Relaxed structures from a DFT study of these cases:
- HfCl4 adsorbed on a full inhibitor layer of bis(dimethylamino)dimethylsilane (bound by SiMe2(NMe2)2 + H* → SiC4H12N* + C2H7N; 2.1 per nm²), less one molecule per cell, on amorphous SiO2 with 4.1 OH per nm²
- the reaction O-H* + HfCl4 → O-HfCl3* + HCl at a full inhibitor layer of bis(dimethylamino)dimethylsilane (bound by SiMe2(NMe2)2 + H* → SiC4H12N* + C2H7N; 2.1 per nm²), less one molecule per cell, on amorphous SiO2 with 4.1 OH per nm²
- the reaction O-[C4H12NSi]* + HfCl4 → O-HfCl3* + [C4H12NSi]Cl at a full inhibitor layer of bis(dimethylamino)dimethylsilane (bound by SiMe2(NMe2)2 + H* → SiC4H12N* + C2H7N; 2.1 per nm²) on amorphous SiO2 with 4.1 OH per nm²
- the reaction O-[C4H12NSi]* + HfCl4 → O-HfCl3* + [C4H12NSi]Cl at a full inhibitor layer of bis(dimethylamino)dimethylsilane (bound by SiMe2(NMe2)2 + H* → SiC4H12N* + C2H7N; 2.1 per nm²), less one molecule per cell, on amorphous SiO2 with 4.1 OH per nm²
- the reaction O-H* + HfCl4 → O-HfCl3* + HCl at a full inhibitor layer of bis(dimethylamino)dimethylsilane (bound by SiMe2(NMe2)2 + H* → SiC4H12N* + C2H7N; 2.1 per nm²) on amorphous SiO2 with 4.1 OH per nm²
- HfCl4 adsorbed on a full inhibitor layer of bis(dimethylamino)dimethylsilane (bound by SiMe2(NMe2)2 + H* → SiC4H12N* + C2H7N; 2.1 per nm²) on amorphous SiO2 with 4.1 OH per nm²

They can include metastable forms and reference structures, such as a clean host or a free molecule. Learned potentials proposed many of the starting structures, and made any amorphous part.

A slab (C8Cl4H34HfN2O60Si31), relaxed in r2SCAN+rVV10 with the first 34 atoms held:
140
Lattice="12.0481 0 0 -0.1842 12.0409 0 0 0 27.5" pbc="T T F"
H 6.495 8.504 6
H 1.397 2.37 6.221
H 5.891 4.253 6.189
H 11.44 11.547 6.235
O 0.269 11.591 6.618
O 0.771 2.226 6.933
O 8.161 3.645 7.092
H 10.633 4.226 7.212
Si 6.606 3.958 7.436
Si 6.571 8.685 7.449
Si 0.771 0.764 7.654
O 7.192 10.182 7.743
H 2.94 4.14 7.884
Si 9.444 3.98 8.027
O 5.941 2.668 8.148
O 7.549 7.546 8.092
O 5.076 8.57 8.086
O 2.237 0.405 8.21
O 6.488 5.182 8.481
O 9.145 0.083 8.704
O 11.695 0.874 8.784
O 9.067 5.368 8.81
O 3.884 10.753 8.875
O 9.703 2.679 8.951
Si 7.654 6.183 8.968
Si 7.948 10.878 9
Si 3.326 0.06 9.347
Si 10.2 1.178 9.301
Si 4.285 9.267 9.312
O 8.806 9.659 9.647
O 2.968 8.441 9.835
O 6.863 11.426 10.101
O 5.329 9.28 10.562
O 2.308 11.819 10.685
Si 2.992 4.285 9.33
O 2.952 5.879 9.476
O 4.471 1.169 9.665
Si 5.358 2.526 9.673
O 4.374 3.758 9.981
O 1.798 3.535 10.137
O 7.29 6.461 10.515
Si 2.833 7.022 10.581
O 6.498 2.656 10.847
O 10.323 1.083 10.904
Si 9.237 9.484 11.205
O 1.401 6.806 11.316
O 10.734 9.97 11.486
O 11.737 3.239 11.576
O 4.14 7.016 11.56
Si 1.309 3.278 11.665
O 9.003 7.975 11.7
Si 7.116 11.456 11.709
O 9.03 3.175 11.753
Si 10.438 2.347 11.923
Si 7.636 7.138 11.931
Si 4.943 8.401 11.904
Si 7.601 2.442 12.021
O 7.872 0.862 12.074
O 8.25 10.397 12.094
Si 2.032 0.262 12.155
O 1.968 1.895 12.235
O 0.369 11.744 12.379
O 6.394 8.034 12.496
O 1.743 4.553 12.6
O 5.905 11.164 12.748
Si 1.193 6.086 12.765
O 3.912 9.226 12.83
Si 11.458 10.537 12.82
O 7.904 6.062 13.086
O 2.791 11.605 13.284
O 10.636 1.821 13.418
O 11.747 6.034 13.398
O 0.224 9.254 13.381
O 7.231 2.775 13.589
O 1.976 7.124 13.754
O 10.423 11.215 13.87
Si 3.338 10.227 13.963
Si 1.152 8.395 14.402
Si 5.927 11.207 14.389
Si 10.33 0.656 14.509
H 7.971 4.234 14.519
H 3.867 4.642 14.615
Si 8.272 6.333 14.651
O 8.725 0.796 14.801
H 5.328 5.606 14.765
O 9.736 7.023 14.764
O 6.179 0.695 14.855
Si 7.405 1.743 14.885
H 0.747 3.034 14.924
H 5.413 3.847 14.904
Si 11.234 6.457 14.911
O 2.259 9.46 14.9
O 4.569 10.576 14.942
O 7.169 10.315 15.029
H 8.017 10.796 14.98
C 4.815 4.72 15.151
O 8.255 4.822 15.241
H 2.025 4.167 15.384
O 7.307 7.39 15.392
O 0.151 7.671 15.455
O 11.223 0.885 15.803
C 1.308 3.443 15.77
O 11.217 5.205 15.9
H 4.212 2.213 16.187
H 1.868 2.632 16.227
O 7.284 2.547 16.257
H 7.558 3.473 16.335
H 11.082 1.721 16.357
H 2.651 6.496 16.645
Hf 7.769 8.716 16.748
Cl 9.578 10.236 16.716
H 4.182 7.36 16.812
Si 0.077 4.246 16.888
Si 4.542 4.964 16.971
C 3.586 6.534 17.209
C 4.147 2.245 17.274
H 9.346 4.126 17.38
N 11.097 2.961 17.508
H 3.344 1.564 17.584
H 5.089 1.858 17.681
N 3.858 3.593 17.742
Cl 6.383 5.317 17.911
C 9.801 3.394 18.046
H 0.943 6.292 17.985
Cl 5.925 9.438 17.962
H 0.71 1.791 18.103
H 9.13 2.538 18.139
H 3.358 6.767 18.249
Cl 8.95 7.343 18.23
C 0.607 5.309 18.311
C 11.789 2.111 18.491
H 11.196 1.213 18.679
H 1.395 4.857 18.911
H 9.907 3.855 19.037
H 11.785 5.469 18.955
C 3.737 3.63 19.191
H 11.942 2.631 19.446
H 2.888 3.019 19.518
H 3.578 4.65 19.544
H 4.64 3.246 19.685
